Relaxed structures: In(101) on Ti-ended Ti2SnC(0001) (211 MAX structure)

The metal film is strained to fit the substrate, and the learned potential PET-MAD placed it. DFT then relaxed the substrate's upper half and the film's two nearest planes, with the rest of the film rigid.

The strained film alone (32 In atoms), relaxed in r2SCAN+rVV10:
32
Lattice="6.3122 5.4666 0 -4.7342 8.1998 0 0 0 33.0297" pbc="T T F"
In -1.537 4.535 19.25
In -0.097 1.737 19.385
In 1.742 4.385 19.432
In 3.124 7.186 19.437
In -3.267 7.36 19.443
In 0.005 7.168 19.495
In -1.408 9.991 19.513
In 1.658 10.053 19.463
In 4.289 6.344 22.142
In 0.877 2.063 22.234
In -1.741 4.339 22.229
In 1.163 5.495 22.208
In -1.466 7.945 22.176
In 1.62 8.667 22.202
In -0.93 11.353 22.195
In 2.016 12.064 22.209
In -1.079 2.55 24.796
In 1.88 3.575 24.796
In 4.838 4.6 24.796
In -0.685 5.966 24.796
In 2.274 6.991 24.796
In -3.249 8.358 24.796
In -0.29 9.383 24.796
In 2.669 10.408 24.796
In -0.426 0.802 27.495
In -0.032 4.218 27.495
In 2.927 5.243 27.495
In -2.596 6.61 27.495
In 0.363 7.635 27.495
In 3.322 8.66 27.495
In -2.202 10.026 27.495
In 0.757 11.051 27.495

The substrate's slab alone (18 C, 18 Sn and 36 Ti atoms), relaxed in r2SCAN+rVV10:
72
Lattice="6.3122 5.4666 0 -4.7342 8.1998 0 0 0 33.0297" pbc="T T F"
Sn 0.005 1.819 5.5
Sn -1.573 4.552 5.5
Sn 1.583 4.552 5.5
Sn 4.739 4.552 5.5
Sn -3.151 7.286 5.5
Sn 0.005 7.286 5.5
Sn 3.161 7.286 5.5
Sn -1.573 10.019 5.5
Sn 1.583 10.019 5.5
Ti 0 3.644 7.999
Ti 3.156 3.644 7.999
Ti -1.578 6.378 7.999
Ti 1.578 6.378 7.999
Ti 4.734 6.378 7.999
Ti -3.156 9.111 7.999
Ti 0 9.111 7.999
Ti 3.156 9.111 7.999
Ti 1.578 11.844 7.999
C 0 0 9.098
C -1.578 2.733 9.098
C 1.578 2.733 9.098
C -3.156 5.467 9.098
C 0 5.467 9.098
C 3.156 5.467 9.098
C -1.578 8.2 9.098
C 1.578 8.2 9.098
C 0 10.933 9.098
Ti 0 1.822 10.214
Ti -1.578 4.556 10.214
Ti 1.578 4.556 10.214
Ti 4.734 4.556 10.214
Ti -3.156 7.289 10.214
Ti 0 7.289 10.214
Ti 3.156 7.289 10.214
Ti -1.578 10.022 10.214
Ti 1.578 10.022 10.214
Sn 0 3.644 12.525
Sn 3.156 3.644 12.525
Sn -1.578 6.378 12.525
Sn 1.578 6.378 12.525
Sn 4.734 6.378 12.525
Sn -3.156 9.111 12.525
Sn 0 9.111 12.525
Sn 3.156 9.111 12.525
Sn 1.578 11.844 12.525
Ti 0 1.822 14.841
Ti -1.578 4.555 14.841
Ti 1.578 4.555 14.841
Ti 4.734 4.555 14.841
Ti -3.156 7.288 14.841
Ti 0 7.288 14.841
Ti 3.156 7.288 14.841
Ti -1.578 10.022 14.841
Ti 1.578 10.022 14.841
C 0 0 15.992
C -1.578 2.733 15.992
C 1.578 2.733 15.992
C -3.156 5.466 15.992
C 0 5.466 15.992
C 3.156 5.466 15.992
C -1.578 8.2 15.992
C 1.578 8.2 15.992
C 0 10.933 15.992
Ti 0 3.644 17.037
Ti 3.156 3.644 17.037
Ti -1.578 6.378 17.037
Ti 1.578 6.378 17.037
Ti 4.734 6.378 17.037
Ti -3.156 9.111 17.037
Ti 0 9.111 17.037
Ti 3.156 9.111 17.037
Ti 1.578 11.844 17.037

The strained film alone (32 In atoms), relaxed in r2SCAN+rVV10:
32
Lattice="6.3122 5.4666 0 -4.7342 8.1998 0 0 0 33.0297" pbc="T T F"
In 0.209 2.924 19.431
In 3.168 3.949 19.431
In -2.355 5.316 19.431
In 0.603 6.341 19.431
In 3.562 7.366 19.431
In -1.961 8.732 19.431
In 0.998 9.757 19.431
In 1.392 13.174 19.431
In 0.856 1.222 22.119
In -1.708 3.613 22.119
In 1.251 4.638 22.119
In 4.21 5.663 22.119
In -1.313 7.03 22.119
In 1.645 8.055 22.119
In -0.919 10.446 22.119
In 2.04 11.471 22.119
In -1.073 1.865 24.709
In 1.885 2.89 24.709
In -0.679 5.281 24.709
In 2.28 6.306 24.709
In -3.243 7.673 24.709
In -0.284 8.698 24.709
In 2.674 9.723 24.709
In 0.11 12.114 24.709
In -0.026 3.533 27.408
In 2.933 4.558 27.408
In 5.892 5.583 27.408
In -2.59 5.925 27.408
In 0.369 6.95 27.408
In 3.327 7.975 27.408
In -2.196 9.342 27.408
In 0.763 10.366 27.408
